Relaxed structures: P-3m1 CaMg2Sb2(0001) on R-3m GeSb2Te4(0001)

7 cells of CaMg2Sb2(0001) on 9 of GeSb2Te4(0001), with [41-50] along [1-210]; the film is strained by +3.8% and +3.8% in the plane and −2.3% along its normal. The learned potential PET-MAD placed the film on the substrate, for up to three pairs of terminations. DFT then relaxed up to 6 Å on each side of the interface, with the rest of the substrate held and the rest of the film rigid, and the same atoms of each slab alone.

The interface (21 Ca, 18 Ge, 42 Mg, 78 Sb and 72 Te atoms), relaxed in r2SCAN+rVV10:
231
Lattice="12.7795 0 0 -6.3898 11.0674 0 0 0 60.48" pbc="T T F"
Te 0.002 2.46 6.826
Te 4.262 2.46 6.826
Te 8.522 2.46 6.826
Te -2.128 6.149 6.826
Te 2.132 6.149 6.826
Te 6.392 6.149 6.826
Te -4.258 9.838 6.826
Te 0.002 9.838 6.826
Te 4.262 9.838 6.826
Sb 2.136 1.232 8.525
Sb 6.395 1.232 8.525
Sb 10.655 1.232 8.525
Sb 0.006 4.921 8.525
Sb 4.265 4.921 8.525
Sb 8.525 4.921 8.525
Sb -2.124 8.61 8.525
Sb 2.136 8.61 8.525
Sb 6.395 8.61 8.525
Te 0.001 0.002 10.536
Te 4.261 0.002 10.536
Te 8.521 0.002 10.536
Te -2.129 3.692 10.536
Te 2.131 3.692 10.536
Te 6.391 3.692 10.536
Te -4.258 7.381 10.536
Te 0.001 7.381 10.536
Te 4.261 7.381 10.536
Ge 0 2.459 12.192
Ge 4.26 2.459 12.192
Ge 8.52 2.459 12.192
Ge -2.13 6.149 12.192
Ge 2.13 6.149 12.192
Ge 6.39 6.149 12.192
Ge -4.26 9.838 12.192
Ge 0 9.838 12.192
Ge 4.26 9.838 12.192
Te 2.13 1.23 13.881
Te 6.39 1.23 13.881
Te 10.65 1.23 13.881
Te 0 4.919 13.881
Te 4.26 4.919 13.881
Te 8.52 4.919 13.881
Te -2.13 8.608 13.881
Te 2.13 8.608 13.881
Te 6.39 8.608 13.881
Sb 0 0 15.89
Sb 4.26 0 15.89
Sb 8.52 0 15.89
Sb -2.13 3.689 15.89
Sb 2.13 3.689 15.89
Sb 6.39 3.689 15.89
Sb -4.26 7.378 15.89
Sb 0 7.378 15.89
Sb 4.26 7.378 15.89
Te 0 2.459 17.589
Te 4.26 2.459 17.589
Te 8.52 2.459 17.589
Te -2.13 6.149 17.589
Te 2.13 6.149 17.589
Te 6.39 6.149 17.589
Te -4.26 9.838 17.589
Te 0 9.838 17.589
Te 4.26 9.838 17.589
Te 2.13 1.23 20.545
Te 6.39 1.23 20.545
Te 10.65 1.23 20.545
Te 0 4.919 20.545
Te 4.26 4.919 20.545
Te 8.52 4.919 20.545
Te -2.13 8.608 20.545
Te 2.13 8.608 20.545
Te 6.39 8.608 20.545
Sb 0 0 22.245
Sb 4.26 0 22.245
Sb 8.52 0 22.245
Sb -2.13 3.689 22.245
Sb 2.13 3.689 22.245
Sb 6.39 3.689 22.245
Sb -4.26 7.378 22.245
Sb 0 7.378 22.245
Sb 4.26 7.378 22.245
Te 0 2.459 24.253
Te 4.26 2.459 24.253
Te 8.52 2.459 24.253
Te -2.13 6.149 24.253
Te 2.13 6.149 24.253
Te 6.39 6.149 24.253
Te -4.26 9.838 24.253
Te 0 9.838 24.253
Te 4.26 9.838 24.253
Ge 2.13 1.23 25.942
Ge 6.39 1.23 25.942
Ge 10.65 1.23 25.942
Ge 0 4.919 25.942
Ge 4.26 4.919 25.942
Ge 8.52 4.919 25.942
Ge -2.13 8.608 25.942
Ge 2.13 8.608 25.942
Ge 6.39 8.608 25.942
Te 0.004 0 27.614
Te 4.251 0.04 27.64
Te 10.668 3.644 27.618
Te 2.158 3.73 27.618
Te 6.425 3.677 27.634
Te -0.052 7.384 27.62
Te 4.255 7.384 27.612
Te 8.516 7.375 27.614
Te 2.096 11.042 27.638
Sb 4.239 2.347 29.603
Sb -0.026 2.423 29.622
Sb 8.417 2.534 29.6
Sb -2.158 6.186 29.622
Sb 2.167 6.154 29.625
Sb 6.311 6.163 29.615
Sb -4.242 9.772 29.62
Sb 0.102 9.889 29.604
Sb 4.299 9.896 29.619
Te 0 4.918 31.272
Te 6.384 8.603 31.313
Te 2.192 1.188 31.369
Te 6.391 1.233 31.361
Te 10.749 1.219 31.398
Te 8.45 4.887 31.369
Te 4.219 5.011 31.4
Te -2.192 8.526 31.397
Te 2.135 8.683 31.371
Mg 11.832 0.218 34.109
Mg 3.614 1.753 34.079
Mg 8.219 3.378 34.077
Mg 4.545 6.465 34.109
Mg -3.609 8.096 34.108
Mg 0.935 9.646 34.078
Mg -0.003 4.926 34.194
Sb 9.084 0.721 34.802
Sb 5.482 3.832 34.8
Sb -1.799 10.224 34.8
Sb 0.886 2.289 34.869
Sb -2.733 5.472 34.869
Sb 1.835 7.016 34.869
Sb 6.388 8.616 34.854
Ca 6.386 1.237 36.649
Ca 7.302 5.965 36.648
Ca 3.633 9.146 36.649
Ca -4.558 10.733 36.649
Ca 10.934 2.819 36.66
Ca 2.74 4.385 36.66
Ca -0.908 7.574 36.659
Sb 11.86 0.181 38.438
Sb 3.65 1.763 38.445
Sb 8.209 3.344 38.445
Sb -0.004 4.926 38.447
Sb 4.564 6.506 38.438
Sb -3.655 8.092 38.438
Sb 0.909 9.672 38.445
Mg 9.124 0.71 39.305
Mg 0.909 2.291 39.305
Mg 5.473 3.872 39.305
Mg -2.743 5.453 39.305
Mg 1.822 7.035 39.305
Mg 6.386 8.616 39.305
Mg -1.83 10.197 39.305
Mg 11.864 0.182 41.323
Mg 3.648 1.763 41.323
Mg 8.213 3.344 41.323
Mg -0.003 4.925 41.323
Mg 4.561 6.506 41.323
Mg -3.654 8.087 41.323
Mg 0.91 9.668 41.323
Sb 9.124 0.71 42.191
Sb 0.909 2.291 42.191
Sb 5.473 3.872 42.191
Sb -2.743 5.453 42.191
Sb 1.822 7.034 42.191
Sb 6.386 8.615 42.191
Sb -1.83 10.196 42.191
Ca 6.385 1.236 43.998
Ca 10.949 2.818 43.998
Ca 2.734 4.399 43.998
Ca 7.298 5.98 43.998
Ca -0.917 7.561 43.998
Ca 3.647 9.142 43.998
Ca -4.569 10.723 43.998
Sb 11.862 0.183 45.802
Sb 3.647 1.764 45.802
Sb 8.211 3.345 45.802
Sb -0.004 4.926 45.802
Sb 4.56 6.508 45.802
Sb -3.656 8.089 45.802
Sb 0.908 9.67 45.802
Mg 9.124 0.71 46.67
Mg 0.909 2.291 46.67
Mg 5.473 3.872 46.67
Mg -2.743 5.453 46.67
Mg 1.822 7.035 46.67
Mg 6.386 8.616 46.67
Mg -1.83 10.197 46.67
Mg 11.864 0.182 48.687
Mg 3.648 1.763 48.687
Mg 8.213 3.344 48.687
Mg -0.003 4.925 48.687
Mg 4.561 6.506 48.687
Mg -3.654 8.087 48.687
Mg 0.91 9.668 48.687
Sb 9.124 0.71 49.555
Sb 0.909 2.291 49.555
Sb 5.473 3.872 49.555
Sb -2.743 5.453 49.555
Sb 1.822 7.034 49.555
Sb 6.386 8.615 49.555
Sb -1.83 10.196 49.555
Ca 6.384 1.241 51.295
Ca 10.949 2.822 51.295
Ca 2.733 4.403 51.295
Ca 7.297 5.984 51.295
Ca -0.918 7.565 51.295
Ca 3.646 9.146 51.295
Ca -4.569 10.727 51.295
Sb 11.857 0.181 53.185
Sb 3.642 1.762 53.185
Sb 8.206 3.344 53.185
Sb -0.009 4.925 53.185
Sb 4.555 6.506 53.185
Sb -3.661 8.087 53.185
Sb 0.904 9.668 53.185
Mg 9.118 0.708 53.674
Mg 0.903 2.289 53.674
Mg 5.467 3.87 53.674
Mg -2.749 5.451 53.674
Mg 1.815 7.032 53.674
Mg 6.379 8.613 53.674
Mg -1.836 10.194 53.674

The strained slab of P-3m1 CaMg2Sb2(0001) alone (21 Ca, 42 Mg and 42 Sb atoms), relaxed in r2SCAN+rVV10:
105
Lattice="12.7795 0 0 -6.3898 11.0674 0 0 0 33.6" pbc="T T F"
Mg 11.859 0.188 7.126
Mg 3.647 1.767 7.128
Mg 8.207 3.347 7.129
Mg -0.007 4.932 7.125
Mg 4.555 6.512 7.127
Mg -3.659 8.092 7.127
Mg 0.904 9.674 7.126
Sb 9.122 0.714 7.604
Sb 0.905 2.296 7.603
Sb 5.469 3.877 7.604
Sb -2.745 5.457 7.603
Sb 1.817 7.039 7.603
Sb 6.382 8.619 7.603
Sb -1.834 10.201 7.603
Ca 6.387 1.236 9.494
Ca 10.952 2.817 9.494
Ca 2.734 4.399 9.494
Ca 7.299 5.979 9.495
Ca -0.917 7.56 9.493
Ca 3.647 9.142 9.493
Ca -4.568 10.722 9.494
Sb 11.862 0.181 11.239
Sb 3.647 1.762 11.239
Sb 8.211 3.344 11.239
Sb -0.005 4.925 11.239
Sb 4.56 6.505 11.239
Sb -3.656 8.087 11.239
Sb 0.908 9.667 11.239
Mg 9.123 0.708 12.107
Mg 0.908 2.289 12.107
Mg 5.472 3.87 12.107
Mg -2.744 5.451 12.107
Mg 1.821 7.032 12.107
Mg 6.385 8.613 12.107
Mg -1.831 10.194 12.107
Mg 11.863 0.179 14.124
Mg 3.647 1.76 14.124
Mg 8.212 3.341 14.124
Mg -0.004 4.923 14.124
Mg 4.56 6.504 14.124
Mg -3.655 8.085 14.124
Mg 0.909 9.666 14.124
Sb 9.123 0.707 14.992
Sb 0.908 2.288 14.992
Sb 5.472 3.869 14.992
Sb -2.744 5.45 14.992
Sb 1.821 7.031 14.992
Sb 6.385 8.612 14.992
Sb -1.831 10.193 14.992
Ca 6.384 1.234 16.799
Ca 10.948 2.815 16.799
Ca 2.733 4.396 16.799
Ca 7.297 5.977 16.799
Ca -0.918 7.558 16.799
Ca 3.646 9.139 16.799
Ca -4.569 10.72 16.799
Sb 11.861 0.181 18.603
Sb 3.646 1.762 18.603
Sb 8.21 3.343 18.603
Sb -0.005 4.924 18.603
Sb 4.559 6.505 18.603
Sb -3.657 8.086 18.603
Sb 0.907 9.667 18.603
Mg 9.123 0.708 19.471
Mg 0.908 2.289 19.471
Mg 5.472 3.87 19.471
Mg -2.744 5.451 19.471
Mg 1.821 7.032 19.471
Mg 6.385 8.613 19.471
Mg -1.831 10.194 19.471
Mg 11.863 0.179 21.489
Mg 3.647 1.76 21.489
Mg 8.212 3.341 21.489
Mg -0.004 4.923 21.489
Mg 4.56 6.504 21.489
Mg -3.655 8.085 21.489
Mg 0.909 9.666 21.489
Sb 9.123 0.707 22.357
Sb 0.908 2.288 22.357
Sb 5.472 3.869 22.357
Sb -2.744 5.45 22.357
Sb 1.821 7.031 22.357
Sb 6.385 8.612 22.357
Sb -1.831 10.193 22.357
Ca 6.383 1.238 24.096
Ca 10.948 2.819 24.096
Ca 2.732 4.4 24.096
Ca 7.296 5.981 24.096
Ca -0.919 7.562 24.096
Ca 3.645 9.143 24.096
Ca -4.57 10.724 24.096
Sb 11.856 0.179 25.986
Sb 3.641 1.76 25.986
Sb 8.205 3.341 25.986
Sb -0.01 4.922 25.986
Sb 4.554 6.503 25.986
Sb -3.662 8.084 25.986
Sb 0.903 9.665 25.986
Mg 9.117 0.706 26.475
Mg 0.902 2.287 26.475
Mg 5.466 3.868 26.475
Mg -2.75 5.449 26.475
Mg 1.814 7.03 26.475
Mg 6.378 8.611 26.475
Mg -1.837 10.192 26.475
